Relaxed crystal structures

K2MgGeSe4 (I-42m), relaxed in r2SCAN+rVV10:
{"group": "I-42m", "cell": {"a": 7.973, "c": 6.637}, "sites": [["K", "4c", 0, 0.5, 0], ["Mg", "2a", 0, 0, 0], ["Ge", "2b", 0, 0, 0.5], ["Se", "8i", 0.1645, 0.1645, 0.2753]]}

Li2SrGeS4 (I-42m), relaxed in r2SCAN+rVV10:
{"group": "I-42m", "cell": {"a": 6.542, "c": 7.747}, "sites": [["Li", "4d", 0, 0.5, 0.25], ["Sr", "2a", 0, 0, 0], ["Ge", "2b", 0, 0, 0.5], ["S", "8i", 0.1965, 0.1965, 0.3369]]}

K2BaSnSe4 (I-42m), relaxed in r2SCAN:
{"group": "I-42m", "cell": {"a": 7.984, "c": 7.9}, "sites": [["K", "4c", 0, 0.5, 0], ["Ba", "2a", 0, 0, 0], ["Sn", "2b", 0, 0, 0.5], ["Se", "8i", 0.1854, 0.1854, 0.3129]]}

Na2MgSiSe4 (I-42m), relaxed in r2SCAN+rVV10:
{"group": "I-42m", "cell": {"a": 7.496, "c": 6.507}, "sites": [["Na", "4c", 0, 0.5, 0], ["Mg", "2a", 0, 0, 0], ["Si", "2b", 0, 0, 0.5], ["Se", "8i", 0.1715, 0.1715, 0.2856]]}

Cs2MgGeSe4 (I-42m), relaxed in r2SCAN+rVV10:
{"group": "I-42m", "cell": {"a": 8.54, "c": 6.874}, "sites": [["Cs", "4c", 0, 0.5, 0], ["Mg", "2a", 0, 0, 0], ["Ge", "2b", 0, 0, 0.5], ["Se", "8i", 0.1511, 0.1511, 0.2758]]}

K2BeGeSe4 (I-42m), relaxed in r2SCAN+rVV10:
{"group": "I-42m", "cell": {"a": 7.913, "c": 6.228}, "sites": [["K", "4c", 0, 0.5, 0], ["Be", "2a", 0, 0, 0], ["Ge", "2b", 0, 0, 0.5], ["Se", "8i", 0.1556, 0.1556, 0.2419]]}

K2BeGeS4 (I-42m), relaxed in r2SCAN+rVV10:
{"group": "I-42m", "cell": {"a": 7.596, "c": 5.941}, "sites": [["K", "4c", 0, 0.5, 0], ["Be", "2a", 0, 0, 0], ["Ge", "2b", 0, 0, 0.5], ["S", "8i", 0.1513, 0.1513, 0.2431]]}

K2BeSiSe4 (I-42m), relaxed in r2SCAN:
{"group": "I-42m", "cell": {"a": 7.99, "c": 6.155}, "sites": [["K", "4c", 0, 0.5, 0], ["Be", "2a", 0, 0, 0], ["Si", "2b", 0, 0, 0.5], ["Se", "8i", 0.151, 0.151, 0.2513]]}

Na2BeSnS4 (I-42m), relaxed in r2SCAN:
{"group": "I-42m", "cell": {"a": 7.266, "c": 6.086}, "sites": [["Na", "4c", 0, 0.5, 0], ["Be", "2a", 0, 0, 0], ["Sn", "2b", 0, 0, 0.5], ["S", "8i", 0.1656, 0.1656, 0.2209]]}

K2BeSnS4 (I-42m), relaxed in r2SCAN+rVV10:
{"group": "I-42m", "cell": {"a": 7.657, "c": 6.174}, "sites": [["K", "4c", 0, 0.5, 0], ["Be", "2a", 0, 0, 0], ["Sn", "2b", 0, 0, 0.5], ["S", "8i", 0.1564, 0.1564, 0.2235]]}
